Relaxed structures: Y2Cu4As5

A uniaxial stress strained Y2Cu4As5 along [110]. Positive strain is tensile. Indices refer to the conventional cell of the ordered crystal (I4/mmm). The atoms and the rest of the lattice relaxed, so that the only stress is the imposed one.

Y2Cu4As5 (I4/mmm), relaxed in r2SCAN+SOC:
{"group": "I4/mmm", "cell": {"a": 3.933, "c": 25.267}, "sites": [["As", "2a", 0, 0, 0], ["As", "4d", 0, 0.5, 0.25], ["As", "4e", 0, 0, 0.3837], ["Cu", "8g", 0, 0.5, 0.0568], ["Y", "4e", 0, 0, 0.1587]]}

Y2Cu4As5 (I4/mmm), -0.8% uniaxial strain along [110], relaxed in r2SCAN:
{"group": "Fmmm", "cell": {"a": 5.516, "b": 5.572, "c": 25.355}, "sites": [["As", "4b", 0, 0, 0.5], ["As", "8f", 0.25, 0.25, 0.25], ["As", "8i", 0, 0, 0.1165], ["Cu", "16j", 0.25, 0.25, 0.0568], ["Y", "8i", 0, 0, 0.3412]]}

Y2Cu4As5 (I4/mmm), -0.8% uniaxial strain along [110], relaxed in PBEsol:
{"group": "Fmmm", "cell": {"a": 5.483, "b": 5.535, "c": 24.883}, "sites": [["As", "4a", 0, 0, 0], ["As", "8f", 0.25, 0.25, 0.25], ["As", "8i", 0, 0, 0.3821], ["Cu", "16j", 0.25, 0.25, 0.0574], ["Y", "8i", 0, 0, 0.1581]]}

Y2Cu4As5 (I4/mmm), -0.8% uniaxial strain along [110], relaxed in HSE06:
{"group": "Fmmm", "cell": {"a": 5.515, "b": 5.569, "c": 25.429}, "sites": [["As", "4a", 0, 0, 0], ["As", "8f", 0.25, 0.25, 0.25], ["As", "8i", 0, 0, 0.3817], ["Cu", "16j", 0.25, 0.25, 0.0571], ["Y", "8i", 0, 0, 0.1584]]}

Y2Cu4As5 (I4/mmm), +0.8% uniaxial strain along [110], relaxed in r2SCAN:
{"group": "Fmmm", "cell": {"a": 5.55, "b": 5.605, "c": 25.191}, "sites": [["As", "4a", 0, 0, 0], ["As", "8f", 0.25, 0.25, 0.25], ["As", "8i", 0, 0, 0.3838], ["Cu", "16j", 0.25, 0.25, 0.0567], ["Y", "8i", 0, 0, 0.1585]]}

Y2Cu4As5 (I4/mmm), +0.8% uniaxial strain along [110], relaxed in PBEsol:
{"group": "Fmmm", "cell": {"a": 5.518, "b": 5.571, "c": 24.711}, "sites": [["As", "4a", 0, 0, 0], ["As", "8f", 0.25, 0.25, 0.25], ["As", "8i", 0, 0, 0.3823], ["Cu", "16j", 0.25, 0.25, 0.0573], ["Y", "8i", 0, 0, 0.1578]]}

Y2Cu4As5 (I4/mmm), +0.8% uniaxial strain along [110], relaxed in HSE06:
{"group": "Fmmm", "cell": {"a": 5.549, "b": 5.604, "c": 25.269}, "sites": [["As", "4a", 0, 0, 0], ["As", "8f", 0.25, 0.25, 0.25], ["As", "8i", 0, 0, 0.382], ["Cu", "16j", 0.25, 0.25, 0.0569], ["Y", "8i", 0, 0, 0.1581]]}

Y2Cu4As5 (I4/mmm), +1.6% uniaxial strain along [110], relaxed in r2SCAN:
{"group": "Fmmm", "cell": {"a": 5.539, "b": 5.65, "c": 25.114}, "sites": [["As", "4a", 0, 0, 0], ["As", "8f", 0.25, 0.25, 0.25], ["As", "8i", 0, 0, 0.3839], ["Cu", "16j", 0.25, 0.25, 0.0566], ["Y", "8i", 0, 0, 0.1585]]}

Y2Cu4As5 (I4/mmm), +1.6% uniaxial strain along [110], relaxed in PBEsol:
{"group": "Fmmm", "cell": {"a": 5.509, "b": 5.615, "c": 24.629}, "sites": [["As", "4a", 0, 0, 0], ["As", "8f", 0.25, 0.25, 0.25], ["As", "8i", 0, 0, 0.3824], ["Cu", "16j", 0.25, 0.25, 0.0572], ["Y", "8i", 0, 0, 0.1576]]}

Y2Cu4As5 (I4/mmm), +1.6% uniaxial strain along [110], relaxed in r2SCAN+SOC:
{"group": "Fmmm", "cell": {"a": 5.539, "b": 5.65, "c": 25.109}, "sites": [["As", "4a", 0, 0, 0], ["As", "8f", 0.25, 0.25, 0.25], ["As", "8i", 0, 0, 0.3839], ["Cu", "16j", 0.25, 0.25, 0.0566], ["Y", "8i", 0, 0, 0.1585]]}

Y2Cu4As5 (I4/mmm), +1.6% uniaxial strain along [110], relaxed in HSE06:
{"group": "Fmmm", "cell": {"a": 5.539, "b": 5.648, "c": 25.195}, "sites": [["As", "4a", 0, 0, 0], ["As", "8f", 0.25, 0.25, 0.25], ["As", "8i", 0, 0, 0.3821], ["Cu", "16j", 0.25, 0.25, 0.0569], ["Y", "8i", 0, 0, 0.158]]}

Y2Cu4As5 (I4/mmm), +1.6% uniaxial strain along [110], other dimensions held, relaxed in r2SCAN:
{"group": "Fmmm", "cell": {"a": 5.561, "b": 5.65, "c": 25.273}, "sites": [["As", "4a", 0, 0, 0], ["As", "8f", 0.25, 0.25, 0.25], ["As", "8i", 0, 0, 0.3842], ["Cu", "16j", 0.25, 0.25, 0.0566], ["Y", "8i", 0, 0, 0.1586]]}

Y2Cu4As5 (I4/mmm), +1.6% uniaxial strain along [110], other dimensions held, relaxed in PBEsol:
{"group": "Fmmm", "cell": {"a": 5.527, "b": 5.615, "c": 24.795}, "sites": [["As", "4a", 0, 0, 0], ["As", "8f", 0.25, 0.25, 0.25], ["As", "8i", 0, 0, 0.3827], ["Cu", "16j", 0.25, 0.25, 0.0571], ["Y", "8i", 0, 0, 0.1577]]}

Y2Cu4As5 (I4/mmm), +1.6% uniaxial strain along [110], other dimensions held, relaxed in HSE06:
{"group": "Fmmm", "cell": {"a": 5.559, "b": 5.648, "c": 25.346}, "sites": [["As", "4a", 0, 0, 0], ["As", "8f", 0.25, 0.25, 0.25], ["As", "8i", 0, 0, 0.3823], ["Cu", "16j", 0.25, 0.25, 0.0568], ["Y", "8i", 0, 0, 0.158]]}
